Relaxed structures: Pnma Sb2Se3(100) on Fm-3m Ar(100)

3 cells of Sb2Se3(100) on 10 of Ar(100), with [010] along [01-2]; the film is strained by −0.5% and −3.3% in the plane and +2.1% along its normal. The learned potential PET-MAD placed the film on the substrate, for up to three pairs of terminations. DFT then relaxed up to 6 Å on each side of the interface, with the rest of the substrate held and the rest of the film rigid, and the same atoms of each slab alone.

The interface (70 Ar, 48 Sb and 72 Se atoms), relaxed in r2SCAN+rVV10:
190
Lattice="3.6603 10.981 0 -10.981 3.6603 0 0 0 56" pbc="T T F"
Ar -7.377 3.652 6.517
Ar -3.716 3.652 6.517
Ar -0.056 3.652 6.517
Ar -7.377 7.312 6.517
Ar -3.716 7.312 6.517
Ar -0.056 7.312 6.517
Ar -7.377 10.973 6.517
Ar -3.716 10.973 6.517
Ar -0.056 10.973 6.517
Ar 3.604 10.973 6.517
Ar -1.859 1.823 9.257
Ar -9.18 5.484 9.257
Ar -5.52 5.484 9.257
Ar -1.859 5.484 9.257
Ar 1.801 5.484 9.257
Ar -5.52 9.144 9.257
Ar -1.859 9.144 9.257
Ar 1.801 9.144 9.257
Ar -5.52 12.804 9.257
Ar -1.859 12.804 9.257
Ar 0 0 11.984
Ar -7.321 3.66 11.984
Ar -3.66 3.66 11.984
Ar 0 3.66 11.984
Ar -7.321 7.321 11.984
Ar -3.66 7.321 11.984
Ar 0 7.321 11.984
Ar -7.321 10.981 11.984
Ar -3.66 10.981 11.984
Ar 0 10.981 11.984
Ar -5.49 1.83 14.573
Ar -1.83 1.83 14.573
Ar -9.151 5.49 14.573
Ar -5.491 5.49 14.573
Ar -1.83 5.49 14.573
Ar 1.83 5.49 14.573
Ar -5.491 9.151 14.573
Ar -1.83 9.151 14.573
Ar 1.83 9.151 14.573
Ar -5.491 12.811 14.573
Ar 0 0 17.161
Ar -7.321 3.66 17.161
Ar -3.66 3.66 17.161
Ar 0 3.66 17.161
Ar -7.321 7.321 17.161
Ar -3.66 7.321 17.161
Ar 0 7.321 17.161
Ar -7.321 10.981 17.161
Ar -3.66 10.981 17.161
Ar 0 10.981 17.161
Ar -9.206 5.361 19.724
Ar -5.317 1.925 19.796
Ar 1.804 5.564 19.796
Ar -1.806 9.214 19.859
Ar -1.948 5.442 19.984
Ar 2.507 9.211 19.972
Ar -5.488 8.577 20.173
Ar -1.791 1.745 20.52
Ar -4.963 12.085 20.828
Ar -5.958 5.18 21.167
Ar 0.37 7.812 22.389
Ar -10.406 3.612 22.76
Ar -9.499 7.205 22.753
Ar -7.379 10.117 22.922
Ar -0.854 11.257 22.948
Ar -3.093 7.631 22.978
Ar -3.238 3.843 23.099
Ar -7.006 3.333 24.341
Ar -6.153 6.859 24.531
Ar -4.294 10.826 24.498
Se -0.658 2.47 25.773
Se 0.566 6.127 25.776
Se 1.793 9.791 25.756
Se -4.184 1.618 26.575
Se -2.961 5.281 26.584
Se -1.729 8.927 26.569
Sb -10.616 3.757 26.653
Sb -9.403 7.421 26.659
Sb -8.175 11.081 26.659
Se -8.025 4.929 27.826
Se -6.814 8.594 27.828
Sb 0.071 10.366 27.846
Se -5.595 12.255 27.826
Sb -2.376 3.046 27.855
Sb -1.151 6.707 27.864
Sb -6.546 2.407 28.81
Sb -5.326 6.066 28.811
Sb -4.103 9.728 28.809
Se -0.549 0.406 29.033
Se 0.665 4.064 29.042
Se 1.883 7.73 29.035
Se -4.511 3.76 29.932
Se -3.288 7.424 29.931
Se -2.062 11.078 29.926
Sb -9.09 5.284 30.162
Sb -7.873 8.949 30.165
Sb -6.655 12.61 30.163
Se -7.932 2.862 31.007
Se -6.712 6.53 31.007
Se -5.49 10.191 31.003
Se -1.836 2.869 31.915
Se -0.616 6.53 31.915
Se 0.604 10.19 31.915
Sb -4.17 1.626 32.734
Sb -2.95 5.286 32.734
Sb -1.73 8.946 32.734
Se -10.617 3.77 32.911
Se -9.397 7.43 32.911
Se -8.177 11.09 32.911
Se -5.418 4.063 33.867
Se -4.198 7.723 33.867
Se -2.978 11.384 33.867
Sb -0.366 2.383 34.106
Sb 0.855 6.043 34.106
Sb 2.075 9.703 34.106
Sb -8.221 2.978 34.872
Sb -7.001 6.639 34.872
Sb -5.781 10.299 34.872
Se -3.146 1.29 35.11
Se -1.925 4.95 35.11
Se -0.705 8.61 35.11
Se -8.927 5.247 36.084
Se -7.707 8.907 36.084
Se -6.487 12.568 36.084
Sb -4.41 3.729 36.253
Sb -3.19 7.389 36.253
Sb -1.97 11.05 36.253
Se -6.738 2.488 37.063
Se -5.518 6.148 37.063
Se -4.298 9.808 37.063
Se -0.634 2.493 38.036
Se 0.586 6.153 38.036
Se 1.806 9.814 38.036
Sb -10.507 3.732 38.858
Sb -9.287 7.392 38.858
Sb -8.066 11.052 38.858
Se -4.059 1.586 39.031
Se -2.838 5.247 39.031
Se -1.618 8.907 39.031
Se -8.031 4.949 39.991
Se -6.811 8.609 39.991
Se -5.59 12.27 39.991
Sb -2.111 2.975 40.224
Sb -0.891 6.635 40.224
Sb 0.329 10.296 40.224
Sb -6.456 2.381 41
Sb -5.236 6.042 41
Sb -4.016 9.702 41
Se -0.546 0.403 41.237
Se 0.674 4.063 41.237
Se 1.894 7.724 41.237
Se -4.524 3.772 42.203
Se -3.304 7.432 42.203
Se -2.084 11.093 42.203
Sb -9.047 5.277 42.372
Sb -7.827 8.938 42.372
Sb -6.607 12.598 42.372
Se -7.937 2.868 43.192
Se -6.717 6.529 43.192
Se -5.497 10.189 43.192
Se -1.836 2.869 44.158
Se -0.616 6.53 44.158
Se 0.604 10.19 44.158
Sb -4.207 1.617 45.019
Sb -2.987 5.277 45.019
Sb -1.767 8.937 45.019
Se -10.575 3.75 45.231
Se -9.355 7.411 45.231
Se -8.135 11.071 45.231
Se -5.429 4.066 46.14
Se -4.209 7.726 46.14
Se -2.988 11.386 46.14
Sb -0.43 2.398 46.35
Sb 0.79 6.058 46.35
Sb 2.01 9.718 46.35
Se -3.109 1.262 47.339
Sb -8.449 3.045 47.336
Se -1.889 4.922 47.339
Sb -7.229 6.705 47.336
Se -0.669 8.582 47.339
Sb -6.008 10.366 47.336
Sb -4.492 3.756 48.523
Sb -3.272 7.416 48.523
Sb -2.052 11.077 48.523
Se -9.053 5.277 48.606
Se -7.833 8.938 48.606
Se -6.613 12.598 48.606
Se -6.724 2.468 49.434
Se -5.504 6.129 49.434
Se -4.284 9.789 49.434

The strained slab of Pnma Sb2Se3(100) alone (48 Sb and 72 Se atoms), relaxed in r2SCAN+rVV10:
120
Lattice="3.6603 10.981 0 -10.981 3.6603 0 0 0 38.4" pbc="T T F"
Se -0.651 2.479 7.37
Se 0.571 6.139 7.37
Se 1.791 9.799 7.37
Se -4.188 1.624 8.186
Se -2.967 5.284 8.186
Se -1.747 8.945 8.186
Sb -10.62 3.769 8.261
Sb -9.399 7.428 8.261
Sb -8.178 11.089 8.261
Se -8.029 4.937 9.438
Se -6.811 8.597 9.439
Se -5.59 12.259 9.438
Sb -2.38 3.055 9.459
Sb -1.159 6.715 9.459
Sb 0.061 10.376 9.46
Sb -6.548 2.411 10.43
Sb -5.328 6.07 10.43
Sb -4.108 9.731 10.429
Se -0.557 0.414 10.641
Se 0.664 4.072 10.64
Se 1.885 7.734 10.641
Se -4.503 3.762 11.539
Se -3.283 7.423 11.538
Se -2.063 11.082 11.539
Sb -9.098 5.29 11.772
Sb -7.879 8.951 11.773
Sb -6.658 12.613 11.772
Se -7.939 2.874 12.621
Se -6.719 6.534 12.621
Se -5.5 10.195 12.619
Se -1.851 2.877 13.538
Se -0.631 6.538 13.538
Se 0.589 10.198 13.538
Sb -4.185 1.634 14.357
Sb -2.965 5.294 14.357
Sb -1.744 8.954 14.357
Se -10.632 3.778 14.534
Se -9.412 7.438 14.534
Se -8.192 11.098 14.534
Se -5.433 4.071 15.489
Se -4.213 7.731 15.489
Se -2.993 11.392 15.489
Sb -0.38 2.391 15.729
Sb 0.84 6.051 15.729
Sb 2.06 9.711 15.729
Sb -8.236 2.986 16.495
Sb -7.016 6.647 16.495
Sb -5.795 10.307 16.495
Se -3.16 1.298 16.733
Se -1.94 4.958 16.733
Se -0.72 8.618 16.733
Se -8.941 5.255 17.706
Se -7.721 8.915 17.706
Se -6.501 12.576 17.706
Sb -4.425 3.737 17.876
Sb -3.205 7.397 17.876
Sb -1.984 11.058 17.876
Se -6.752 2.496 18.686
Se -5.532 6.156 18.686
Se -4.312 9.816 18.686
Se -0.648 2.501 19.658
Se 0.572 6.161 19.658
Se 1.792 9.822 19.658
Sb -10.521 3.74 20.481
Sb -9.301 7.4 20.481
Sb -8.081 11.06 20.481
Se -4.073 1.594 20.654
Se -2.853 5.255 20.654
Se -1.633 8.915 20.654
Se -8.045 4.957 21.614
Se -6.825 8.617 21.614
Se -5.605 12.277 21.614
Sb -2.126 2.983 21.847
Sb -0.906 6.643 21.847
Sb 0.314 10.304 21.847
Sb -6.47 2.389 22.623
Sb -5.25 6.05 22.623
Sb -4.03 9.71 22.623
Se -0.56 0.411 22.86
Se 0.66 4.071 22.86
Se 1.88 7.732 22.86
Se -4.538 3.78 23.826
Se -3.318 7.44 23.826
Se -2.098 11.101 23.826
Sb -9.062 5.285 23.995
Sb -7.841 8.945 23.995
Sb -6.621 12.606 23.995
Se -7.952 2.877 24.815
Se -6.731 6.537 24.815
Se -5.511 10.197 24.815
Se -1.851 2.877 25.781
Se -0.631 6.538 25.781
Se 0.589 10.198 25.781
Sb -4.222 1.625 26.642
Sb -3.002 5.285 26.642
Sb -1.782 8.945 26.642
Se -10.589 3.758 26.853
Se -9.369 7.419 26.853
Se -8.149 11.079 26.853
Se -5.443 4.074 27.763
Se -4.223 7.734 27.763
Se -3.003 11.394 27.763
Sb -0.444 2.406 27.972
Sb 0.776 6.066 27.972
Sb 1.996 9.726 27.972
Se -3.123 1.27 28.962
Sb -8.463 3.053 28.959
Se -1.903 4.93 28.962
Sb -7.243 6.713 28.959
Se -0.683 8.59 28.962
Sb -6.023 10.374 28.959
Sb -4.506 3.764 30.145
Sb -3.286 7.424 30.145
Sb -2.066 11.085 30.145
Se -9.068 5.285 30.229
Se -7.848 8.946 30.229
Se -6.627 12.606 30.229
Se -6.738 2.476 31.056
Se -5.518 6.137 31.056
Se -4.298 9.797 31.056
